Relaxed structures: P42/mnm TaO2(100) on Fddd SrN6(011)

7 cells of TaO2(100) on 2 of SrN6(011), with [02-1] along [21-1]; the film is strained by +3.9% and −2.6% in the plane and −0.9% along its normal. The learned potential PET-MAD placed the film on the substrate, for up to three pairs of terminations. DFT then relaxed up to 6 Å on each side of the interface, with the rest of the substrate held and the rest of the film rigid, and the same atoms of each slab alone.

The interface (120 N, 70 O, 20 Sr and 35 Ta atoms), relaxed in r2SCAN+rVV10:
245
Lattice="6.1049 8.1949 0 -6.1049 8.1949 0 0 0 46.08" pbc="T T F"
N 0.572 3.419 6.815
N -5.153 7.518 6.827
N 0.952 7.518 6.827
N 0.572 11.614 6.815
N 1.555 2.915 7.165
N -0.029 7.008 7.175
N 1.555 11.11 7.165
N -0.029 15.203 7.175
N -1.042 6.509 7.538
N -3.537 10.616 7.534
N 2.568 10.616 7.534
N -1.042 14.704 7.538
Sr -1.511 3.967 8.304
Sr -3.07 8.065 8.302
Sr 3.035 8.065 8.302
Sr -1.511 12.162 8.304
N -0.912 1.387 8.793
N -3.673 5.483 8.787
N 2.432 5.483 8.787
N -0.912 9.582 8.793
N -0.002 0.883 9.322
N 1.526 4.977 9.321
N -0.002 9.078 9.322
N 1.526 13.171 9.321
N 0.618 4.448 9.839
N -5.196 8.552 9.837
N 0.909 8.552 9.837
N 0.618 12.643 9.839
N -2.418 7.644 10.849
N 3.687 7.644 10.849
N -2.163 3.553 10.852
N -2.163 11.748 10.852
N -1.528 7.102 11.379
N 4.577 7.102 11.379
N -3.052 11.203 11.381
N 3.053 11.203 11.381
N -0.638 6.588 11.938
N -3.941 10.685 11.938
N 2.164 10.685 11.938
N -0.638 14.783 11.938
Sr 0 4.051 12.403
Sr -4.579 8.148 12.403
Sr 1.526 8.148 12.403
Sr 0 12.246 12.403
N -0.638 1.514 12.868
N -3.941 5.611 12.868
N 2.164 5.611 12.868
N -0.638 9.709 12.868
N -3.052 5.079 13.427
N 3.052 5.079 13.427
N -1.526 9.176 13.427
N 4.579 9.176 13.427
N -2.164 4.522 13.961
N -2.415 8.62 13.961
N 3.69 8.62 13.961
N -2.164 12.717 13.961
N 0.638 3.595 14.942
N -5.216 7.692 14.942
N 0.889 7.692 14.942
N 0.638 11.79 14.942
N 1.526 3.038 15.476
N 0 7.136 15.476
N 1.526 11.233 15.476
N 0 15.331 15.476
N -0.889 6.603 16.035
N -3.69 10.701 16.035
N 2.415 10.701 16.035
N -0.889 14.798 16.035
Sr -1.526 4.066 16.5
Sr -3.052 8.164 16.5
Sr 3.053 8.164 16.5
Sr -1.526 12.261 16.5
N -0.889 1.529 16.966
N -3.69 5.627 16.966
N 2.415 5.627 16.966
N -0.889 9.724 16.966
N 0 0.997 17.524
N 1.526 5.094 17.524
N 0 9.192 17.524
N 1.526 13.289 17.524
N 0.638 4.538 18.059
N -5.216 8.635 18.059
N 0.889 8.635 18.059
N 0.638 12.732 18.059
N -2.164 3.611 19.039
N -2.415 7.708 19.039
N 3.69 7.708 19.039
N -2.164 11.806 19.039
N -1.526 7.152 19.574
N 4.579 7.151 19.574
N -3.052 11.249 19.574
N 3.052 11.249 19.574
N -0.638 6.619 20.132
N -3.941 10.716 20.132
N 2.164 10.716 20.132
N -0.638 14.814 20.132
Sr 0 4.082 20.598
Sr -4.579 8.179 20.598
Sr 1.526 8.179 20.598
Sr 0 12.277 20.598
N -0.637 1.555 20.983
N -0.682 9.717 21.045
N 2.2 5.652 21.093
N -3.977 5.64 21.167
N 3.075 5.081 21.622
N -1.563 9.183 21.606
N 4.59 9.277 21.598
N -3.073 5.076 21.657
N -2.177 4.49 22.128
N -2.444 8.625 22.139
N -2.158 12.676 22.123
N 3.71 8.783 22.193
N 0.675 3.639 23.076
N -5.324 7.855 23.134
N 0.986 7.801 23.168
N 0.628 11.573 23.186
N 1.567 3.033 23.533
N 0.036 7.22 23.528
N -0.115 15.397 23.533
N 1.573 11.161 23.741
N -0.919 6.671 23.926
N -1.01 14.769 23.94
N -3.647 10.635 24.002
N 2.517 10.782 24.323
Sr -1.369 4.258 24.648
Sr -3.238 8.057 24.66
Sr -1.53 12.119 24.657
N -3.945 5.466 24.805
N 2.464 5.575 24.835
Sr 3.283 8.387 24.799
N -1.13 9.429 25.14
N -0.616 1.769 25.211
N 1.22 13.575 25.492
N -0.25 8.857 25.639
N 0.327 1.7 25.886
N 2.632 5.966 25.921
N 0.646 8.32 26.179
N 0.288 13.539 26.217
O 0.683 4.253 26.647
N -4.817 9.8 26.564
O -1.616 5.468 26.768
N 2.782 6.368 27.018
O 5.228 7.836 27.027
O -2.455 11.643 26.999
O -3.913 7.112 27.085
O 2.995 9.259 27.177
O 0.171 10.812 27.188
Ta 1.849 3.379 27.917
Ta 1.332 9.458 27.995
Ta 0.479 15.225 27.998
Ta -2.937 5.743 28.149
Ta -0.431 4.739 28.278
Ta -1.378 10.716 28.302
Ta 3.693 7.7 28.425
O -2.199 4.006 28.927
O -0.592 9.006 28.875
O -3.147 10.035 28.893
O 1.378 13.518 28.924
O 0.244 2.898 28.973
O 1.832 7.912 29.103
O -1.061 14.534 29.053
O 2.508 4.615 29.321
O -0.065 6.181 29.419
O -2.596 7.09 29.412
O -5.276 8.332 29.369
O 1.657 10.71 29.443
O 4.248 9.201 29.56
O -0.855 11.912 29.622
Ta 1.794 6.372 30.447
Ta -0.16 1.69 30.529
Ta -1.032 7.717 30.541
Ta -3.499 8.696 30.485
Ta 3.475 10.951 30.49
Ta -1.988 13.499 30.493
Ta 0.978 12.267 30.589
O -0.922 3.275 31.547
O 0.77 8.017 31.522
O -1.858 9.305 31.519
O -4.479 10.318 31.49
O 2.668 12.674 31.481
O -0.072 13.777 31.492
O 3.378 6.825 31.657
O 1.224 5.039 31.864
O -1.381 6.284 31.884
O -4.007 7.379 31.872
O 5.622 8.517 31.905
O 0.411 10.964 31.939
O -2.271 12.111 31.918
O 2.977 9.752 31.967
Ta 2.126 3.481 32.958
Ta -0.491 4.652 32.958
Ta -3.107 5.823 32.958
Ta 3.87 8.164 32.958
Ta 1.253 9.335 32.958
Ta -1.363 10.505 32.958
Ta 0.381 15.188 32.958
O 0.4 3.084 34.034
O -2.216 4.254 34.034
O 4.761 6.596 34.034
O 2.144 7.766 34.034
O -0.472 8.937 34.034
O -3.088 10.108 34.034
O 1.272 13.62 34.034
O 2.561 4.797 34.41
O -0.056 5.967 34.41
O -2.672 7.138 34.41
O -5.288 8.309 34.41
O 4.305 9.479 34.41
O 1.689 10.65 34.41
O -0.928 11.821 34.41
Ta -0.048 1.746 35.402
Ta 1.696 6.429 35.402
Ta -0.92 7.599 35.402
Ta -3.536 8.77 35.402
Ta 3.441 11.112 35.402
Ta 0.824 12.282 35.402
Ta -1.792 13.453 35.402
O -0.916 3.356 36.486
O 3.444 6.868 36.486
O 0.828 8.038 36.486
O -1.788 9.209 36.486
O -4.405 10.38 36.486
O 2.572 12.721 36.486
O -0.044 13.892 36.486
O 1.303 5.238 37.02
O -1.313 6.409 37.02
O -3.93 7.58 37.02
O 5.664 8.75 37.02
O 3.047 9.921 37.02
O 0.431 11.092 37.02
O -2.186 12.262 37.02
Ta 2.127 3.513 37.781
Ta -0.489 4.684 37.781
Ta -3.106 5.854 37.781
Ta 3.871 8.196 37.781
Ta 1.255 9.366 37.781
Ta -1.361 10.537 37.781
Ta 0.383 15.22 37.781
O 0.655 3.757 39.032
O -1.961 4.928 39.032
O 5.016 7.269 39.032
O 2.4 8.44 39.032
O -0.217 9.611 39.032
O -2.833 10.781 39.032
O 1.527 14.293 39.032

The strained slab of P42/mnm TaO2(100) alone (70 O and 35 Ta atoms), relaxed in r2SCAN+rVV10:
105
Lattice="6.1049 8.1949 0 -6.1049 8.1949 0 0 0 25.6" pbc="T T F"
O 2.864 8.551 6.529
O 1.247 4.376 6.855
O -2.193 11.057 6.899
O -1.601 5.279 6.964
O 5.727 8.145 6.971
O -3.968 6.587 7.066
O 0.339 10.342 7.088
Ta 2.409 3.295 7.944
Ta 1.569 9.055 7.865
Ta -0.245 4.578 8.041
Ta 4.017 8.141 8.027
Ta 0.615 15.207 8.068
Ta -1.151 10.135 8.322
Ta -3.07 5.323 8.356
O -0.15 8.398 8.667
O 0.605 2.836 8.792
O 2.34 7.392 8.817
O 1.099 13.349 8.784
O -1.187 14.597 8.762
O -3.106 9.847 8.881
O -1.797 3.828 8.963
O 2.819 4.588 9.222
O 0.194 5.836 9.336
O 1.833 10.388 9.309
O -2.529 6.749 9.419
O 4.598 9.365 9.417
O -5.044 8.199 9.46
O -0.784 11.565 9.469
Ta 2.045 6.198 10.418
Ta -0.781 7.494 10.39
Ta -3.156 8.511 10.408
Ta 3.443 10.982 10.413
Ta 1.113 12.073 10.376
Ta -1.663 13.349 10.399
Ta 0.147 1.653 10.499
O -0.743 3.125 11.416
O 3.697 6.749 11.441
O 1.025 7.853 11.383
O -4.207 10.185 11.355
O 0.143 13.736 11.377
O -1.541 9.037 11.542
O 2.734 12.543 11.562
O 1.43 4.859 11.747
O -1.144 6.08 11.779
O -3.756 7.28 11.848
O 5.882 8.49 11.835
O 3.221 9.622 11.83
O 0.601 10.783 11.829
O -2.035 11.974 11.816
Ta 2.358 3.353 12.866
Ta -0.259 4.523 12.866
Ta -2.875 5.694 12.866
Ta 4.102 8.035 12.866
Ta 1.485 9.206 12.866
Ta -1.131 10.377 12.866
Ta 0.613 15.059 12.866
O 0.632 2.955 13.943
O -1.984 4.126 13.943
O 2.376 7.638 13.943
O -0.24 8.809 13.943
O -2.856 9.979 13.943
O 1.504 13.491 13.943
O -1.112 14.662 13.943
O 2.793 4.668 14.319
O 0.176 5.839 14.319
O -2.44 7.009 14.319
O -5.056 8.18 14.319
O 4.537 9.351 14.319
O 1.921 10.521 14.319
O -0.696 11.692 14.319
Ta 0.184 1.617 15.311
Ta 1.928 6.3 15.311
Ta -0.688 7.471 15.311
Ta -3.304 8.642 15.311
Ta 3.673 10.983 15.311
Ta 1.056 12.154 15.311
Ta -1.56 13.324 15.311
O -0.684 3.227 16.395
O 3.677 6.739 16.395
O 1.06 7.91 16.395
O -1.556 9.08 16.395
O -4.173 10.251 16.395
O 2.804 12.592 16.395
O 0.188 13.763 16.395
O -0.209 0.427 16.928
O 1.535 5.11 16.928
O -1.081 6.28 16.928
O -3.698 7.451 16.928
O 3.279 9.792 16.928
O 0.663 10.963 16.928
O -1.954 12.134 16.928
Ta 2.359 3.384 17.69
Ta -0.257 4.555 17.69
Ta -2.874 5.726 17.69
Ta 4.103 8.067 17.69
Ta 1.487 9.238 17.69
Ta -1.129 10.408 17.69
Ta 0.615 15.091 17.69
O 0.887 3.628 18.941
O -1.729 4.799 18.941
O -4.346 5.97 18.941
O 5.248 7.14 18.941
O 2.631 8.311 18.941
O 0.015 9.482 18.941
O -2.601 10.652 18.941
